Relaxed surfaces of Al6C3N2 (R-3m)

Miller indices refer to the conventional cell with roughly a = 3.2 Å, c = 40.0 Å. A slab's termination, or an adsorbate's site, needn't be the most stable one. Unless it was free, the lattice is the bulk crystal's, which may come from another functional.

A (0001) slab with H added as an adsorbate (Al18C9HN6, net moment 0.8 μB), relaxed in r2SCAN with the first 21 atoms held:
34
Lattice="0 5.6403 0 -4.8846 2.8202 0 0 0 25.5143" pbc="T T F"
Al 0 0 5.783
Al -1.628 2.82 5.783
Al -3.256 5.64 5.783
C -3.256 1.88 6.053
C 0 1.88 6.053
C -1.628 4.7 6.053
Al -3.256 1.88 7.992
Al 0 1.88 7.992
Al -1.628 4.7 7.992
N 0 0 8.702
N -1.628 2.82 8.702
N -3.256 5.64 8.702
Al 0 0 10.517
Al -1.628 2.82 10.517
Al -3.256 5.64 10.517
C -3.256 1.88 11.507
C 0 1.88 11.507
C -1.628 4.7 11.507
Al -1.628 0.94 12.497
Al -3.256 3.76 12.497
Al 0 3.76 12.497
N -3.228 3.777 14.382
N -0.02 3.756 14.381
N -1.642 6.565 14.381
Al -3.272 1.889 14.945
Al 0 1.862 14.945
Al -1.619 4.706 14.943
C -0.032 1.845 16.915
C -3.303 7.51 16.915
C -1.664 4.68 17.031
Al -1.677 1.001 17.105
Al -4.856 6.508 17.105
Al -3.343 3.71 17.193
H -1.399 4.832 18.105
